Relaxed structures: Fm-3m NaCl(100) on Fdd2 Sr3As4(110)

9 cells of NaCl(100) on 2 of Sr3As4(110), with [01-1] along [1-10]; the film is strained by +1.6% and −1.2% in the plane and +0.2% along its normal. The learned potential PET-MAD placed the film on the substrate, for up to three pairs of terminations. DFT then relaxed up to 6 Å on each side of the interface, with the rest of the substrate held and the rest of the film rigid, and the same atoms of each slab alone.

The interface (64 As, 63 Cl, 63 Na and 48 Sr atoms), relaxed in r2SCAN+rVV10:
238
Lattice="0 11.6323 0 -11.9673 0 0 0 0 56" pbc="T T F"
As -11.874 8.869 7.155
As -5.891 8.869 7.155
Sr -10.629 6.184 8.008
Sr -4.645 6.184 8.008
Sr -6.062 0.095 8.131
Sr -0.079 0.095 8.131
As -6.018 3.261 8.717
As -0.035 3.261 8.717
As -7.526 5.221 8.841
As -1.542 5.221 8.841
As -10.266 9.26 8.941
As -4.282 9.26 8.941
Sr -7.408 8.394 9.85
Sr -1.425 8.394 9.85
Sr -8.975 2.768 10.023
Sr -2.991 2.768 10.023
As -7.66 0.033 10.702
As -1.677 0.033 10.702
As -11.935 1.852 10.851
As -5.951 1.852 10.851
As -10.412 7.593 10.864
As -4.428 7.593 10.864
Sr -6.142 4.958 11.749
Sr -0.159 4.958 11.749
Sr -10.628 10.704 11.82
Sr -4.644 10.704 11.82
As -6.093 7.98 12.661
As -0.109 7.98 12.661
As -9.085 4.154 12.801
As -3.101 4.154 12.801
Sr -7.63 1.411 13.654
Sr -1.646 1.411 13.654
Sr -9.126 7.187 13.703
Sr -3.142 7.187 13.703
As -10.581 0.531 14.625
As -4.597 0.531 14.625
As -7.465 4.54 14.634
As -1.482 4.54 14.634
As -8.961 10.291 14.58
As -2.978 10.291 14.58
Sr -10.464 3.69 15.59
Sr -4.48 3.69 15.59
Sr -11.96 9.506 15.59
Sr -5.976 9.506 15.59
As -7.465 2.841 16.546
As -1.482 2.841 16.546
As -10.581 6.849 16.555
As -4.597 6.849 16.555
As -8.961 8.722 16.6
As -2.978 8.722 16.6
Sr -9.126 0.194 17.477
Sr -3.142 0.194 17.477
Sr -7.63 5.969 17.526
Sr -1.646 5.969 17.526
As -9.085 3.227 18.379
As -3.101 3.227 18.379
As -6.093 11.033 18.519
As -0.109 11.033 18.519
Sr -6.134 2.433 19.422
Sr -0.15 2.433 19.422
Sr -10.622 8.29 19.372
Sr -4.638 8.29 19.372
As -11.953 5.538 20.298
As -5.969 5.538 20.298
As -7.589 7.41 20.343
As -1.605 7.41 20.343
As -10.457 11.419 20.352
As -4.474 11.419 20.352
Sr -8.968 4.753 21.308
Sr -2.984 4.753 21.308
Sr -7.472 10.569 21.308
Sr -1.488 10.569 21.308
As -7.589 2.096 22.273
As -1.605 2.096 22.273
As -11.953 3.969 22.318
As -5.969 3.969 22.318
As -10.457 9.72 22.264
As -4.474 9.72 22.264
Sr -10.622 1.216 23.244
Sr -4.638 1.216 23.244
Sr -6.134 7.073 23.195
Sr -0.15 7.073 23.195
As -9.055 6.319 24.123
As -6.093 10.106 24.097
As -0.109 10.106 24.097
As -3.159 6.266 24.181
Sr -7.601 3.552 25.1
Sr -1.68 3.551 25.065
Sr -9.121 9.297 25.136
Sr -3.154 9.275 25.152
As -8.926 0.79 25.97
As -7.466 6.595 26.039
As -1.489 6.648 25.985
As -2.946 0.735 26.099
As -10.618 2.609 26.07
As -4.618 2.569 26.255
Sr -10.457 5.839 26.822
Sr -5.952 11.487 26.897
Sr -4.442 5.812 27.05
Sr -11.956 11.572 26.987
As -1.256 5.018 27.896
As -8.921 10.967 28.033
As -7.42 4.998 28.084
As -4.574 8.948 28.051
As -10.489 9.047 28.078
As -3.067 10.882 28.213
Sr -9.31 2.458 28.827
Sr -1.568 8.104 28.832
Sr -2.872 2.426 28.854
Sr -7.668 8.066 28.875
As -9.315 5.406 29.542
As -2.846 5.394 29.682
Cl -0.11 1.278 29.989
Na -10.218 10.718 30.691
Cl -8.005 1.725 31.601
Cl -3.867 1.731 31.709
Cl -7.902 9.318 31.687
Na -2.028 11.249 31.678
Cl -0.215 9.177 31.785
Na -9.91 7.285 31.921
Na -5.928 11.315 31.889
Na -5.989 3.702 31.975
Na -2.051 3.898 32.108
Cl -3.92 9.41 32.145
Na -9.624 3.953 32.158
Cl -11.856 5.436 32.343
Na -2.089 7.193 32.256
Na -5.806 7.533 32.32
Cl -4.134 5.509 32.59
Cl -7.685 5.701 32.557
Cl -5.951 11.368 34.749
Cl -1.893 11.408 34.718
Na -7.959 1.61 34.83
Na -3.934 1.654 34.825
Na -11.92 9.401 34.761
Na -7.97 9.429 34.83
Cl -9.949 11.349 34.844
Cl -9.904 3.541 34.921
Cl -1.909 3.529 34.914
Cl -9.928 7.512 34.912
Na -3.893 9.45 34.888
Na -11.874 1.636 35.026
Cl -5.957 3.483 34.965
Na -11.887 5.541 34.984
Cl -1.935 7.477 34.999
Na -3.987 5.518 35.116
Na -7.881 5.561 35.089
Cl -5.921 7.596 35.067
Cl -11.912 1.656 37.728
Cl -7.923 1.656 37.728
Cl -3.933 1.656 37.728
Na -9.917 3.595 37.728
Na -5.928 3.595 37.728
Na -1.939 3.595 37.728
Cl -11.912 5.533 37.728
Cl -7.923 5.533 37.728
Cl -3.933 5.533 37.728
Na -9.917 7.472 37.728
Na -5.928 7.472 37.728
Na -1.939 7.472 37.728
Cl -11.912 9.411 37.728
Cl -7.923 9.411 37.728
Cl -3.933 9.411 37.728
Na -9.917 11.349 37.728
Na -5.928 11.349 37.728
Na -1.939 11.349 37.728
Na -11.912 1.656 40.508
Na -7.923 1.656 40.508
Na -3.933 1.656 40.508
Cl -9.917 3.595 40.508
Cl -5.928 3.595 40.508
Cl -1.939 3.595 40.508
Na -11.912 5.533 40.508
Na -7.923 5.533 40.508
Na -3.933 5.533 40.508
Cl -9.917 7.472 40.508
Cl -5.928 7.472 40.508
Cl -1.939 7.472 40.508
Na -11.912 9.411 40.508
Na -7.923 9.411 40.508
Na -3.933 9.411 40.508
Cl -9.917 11.349 40.508
Cl -5.928 11.349 40.508
Cl -1.939 11.349 40.508
Cl -11.912 1.656 43.288
Cl -7.923 1.656 43.288
Cl -3.933 1.656 43.288
Na -9.917 3.595 43.288
Na -5.928 3.595 43.288
Na -1.939 3.595 43.288
Cl -11.912 5.533 43.288
Cl -7.923 5.533 43.288
Cl -3.933 5.533 43.288
Na -9.917 7.472 43.288
Na -5.928 7.472 43.288
Na -1.939 7.472 43.288
Cl -11.912 9.411 43.288
Cl -7.923 9.411 43.288
Cl -3.933 9.411 43.288
Na -9.917 11.349 43.288
Na -5.928 11.349 43.288
Na -1.939 11.349 43.288
Na -11.901 1.661 46.086
Na -7.912 1.661 46.086
Na -3.923 1.661 46.086
Cl -9.915 3.594 46.055
Cl -5.926 3.594 46.055
Cl -1.937 3.594 46.055
Na -11.901 5.539 46.086
Na -7.912 5.539 46.086
Na -3.923 5.539 46.086
Cl -9.915 7.472 46.055
Cl -5.926 7.472 46.055
Cl -1.937 7.472 46.055
Na -11.901 9.416 46.086
Na -7.912 9.416 46.086
Na -3.923 9.416 46.086
Cl -9.915 11.349 46.055
Cl -5.926 11.349 46.055
Cl -1.937 11.349 46.055
Na -9.914 3.594 48.793
Na -5.925 3.594 48.793
Na -1.936 3.594 48.793
Na -9.914 7.471 48.793
Na -5.925 7.471 48.793
Na -1.936 7.471 48.793
Na -9.914 11.349 48.793
Na -5.925 11.349 48.793
Na -1.936 11.349 48.793
Cl -11.909 1.654 48.898
Cl -7.92 1.654 48.898
Cl -3.931 1.654 48.898
Cl -11.909 5.531 48.898
Cl -7.92 5.531 48.898
Cl -3.931 5.531 48.898
Cl -11.909 9.409 48.898
Cl -7.92 9.409 48.898
Cl -3.931 9.409 48.898

The strained slab of Fm-3m NaCl(100) alone (63 Cl and 63 Na atoms), relaxed in r2SCAN+rVV10:
126
Lattice="0 11.6323 0 -11.9673 0 0 0 0 30.24" pbc="T T F"
Cl -11.909 1.631 6.736
Cl -7.919 1.631 6.734
Cl -3.93 1.631 6.733
Cl -11.909 5.508 6.734
Cl -7.92 5.509 6.733
Cl -3.93 5.507 6.735
Cl -11.907 9.385 6.733
Cl -7.919 9.386 6.735
Cl -3.93 9.385 6.733
Na -9.915 3.568 6.841
Na -5.924 3.571 6.837
Na -1.937 3.569 6.842
Na -9.91 7.449 6.841
Na -5.923 7.447 6.84
Na -1.936 7.445 6.842
Na -9.913 11.328 6.84
Na -5.922 11.325 6.839
Na -1.935 11.326 6.839
Na -11.911 1.631 9.539
Na -7.922 1.631 9.533
Na -3.931 1.629 9.532
Na -11.911 5.507 9.534
Na -7.921 5.508 9.533
Na -3.933 5.508 9.536
Na -11.911 9.385 9.534
Na -7.923 9.385 9.538
Na -3.931 9.385 9.532
Cl -9.916 3.569 9.571
Cl -5.927 3.568 9.57
Cl -1.938 3.569 9.573
Cl -9.918 7.446 9.572
Cl -5.927 7.446 9.57
Cl -1.938 7.447 9.571
Cl -9.916 11.325 9.571
Cl -5.926 11.323 9.572
Cl -1.938 11.324 9.57
Cl -11.912 1.629 12.337
Cl -7.922 1.629 12.337
Cl -3.933 1.629 12.337
Na -9.917 3.568 12.337
Na -5.928 3.568 12.337
Na -1.939 3.568 12.337
Cl -11.912 5.507 12.337
Cl -7.922 5.507 12.337
Cl -3.933 5.507 12.337
Na -9.917 7.446 12.337
Na -5.928 7.446 12.337
Na -1.939 7.446 12.337
Cl -11.912 9.384 12.337
Cl -7.922 9.384 12.337
Cl -3.933 9.384 12.337
Na -9.917 11.323 12.337
Na -5.928 11.323 12.337
Na -1.939 11.323 12.337
Na -11.912 1.629 15.117
Na -7.922 1.629 15.117
Na -3.933 1.629 15.117
Cl -9.917 3.568 15.117
Cl -5.928 3.568 15.117
Cl -1.939 3.568 15.117
Na -11.912 5.507 15.117
Na -7.922 5.507 15.117
Na -3.933 5.507 15.117
Cl -9.917 7.446 15.117
Cl -5.928 7.446 15.117
Cl -1.939 7.446 15.117
Na -11.912 9.384 15.117
Na -7.922 9.384 15.117
Na -3.933 9.384 15.117
Cl -9.917 11.323 15.117
Cl -5.928 11.323 15.117
Cl -1.939 11.323 15.117
Cl -11.912 1.629 17.897
Cl -7.922 1.629 17.897
Cl -3.933 1.629 17.897
Na -9.917 3.568 17.897
Na -5.928 3.568 17.897
Na -1.939 3.568 17.897
Cl -11.912 5.507 17.897
Cl -7.922 5.507 17.897
Cl -3.933 5.507 17.897
Na -9.917 7.446 17.897
Na -5.928 7.446 17.897
Na -1.939 7.446 17.897
Cl -11.912 9.384 17.897
Cl -7.922 9.384 17.897
Cl -3.933 9.384 17.897
Na -9.917 11.323 17.897
Na -5.928 11.323 17.897
Na -1.939 11.323 17.897
Na -11.901 1.635 20.695
Na -7.912 1.635 20.695
Na -3.923 1.635 20.695
Cl -9.915 3.568 20.664
Cl -5.926 3.568 20.664
Cl -1.937 3.568 20.664
Na -11.901 5.512 20.695
Na -7.912 5.512 20.695
Na -3.923 5.512 20.695
Cl -9.915 7.445 20.664
Cl -5.926 7.445 20.664
Cl -1.937 7.445 20.664
Na -11.901 9.39 20.695
Na -7.912 9.39 20.695
Na -3.923 9.39 20.695
Cl -9.915 11.323 20.664
Cl -5.926 11.323 20.664
Cl -1.937 11.323 20.664
Na -9.914 3.568 23.402
Na -5.925 3.568 23.402
Na -1.936 3.568 23.402
Na -9.914 7.445 23.402
Na -5.925 7.445 23.402
Na -1.936 7.445 23.402
Na -9.914 11.322 23.402
Na -5.925 11.322 23.402
Na -1.936 11.322 23.402
Cl -11.909 1.627 23.507
Cl -7.92 1.627 23.507
Cl -3.931 1.627 23.507
Cl -11.909 5.505 23.507
Cl -7.92 5.505 23.507
Cl -3.931 5.505 23.507
Cl -11.909 9.382 23.507
Cl -7.92 9.382 23.507
Cl -3.931 9.382 23.507
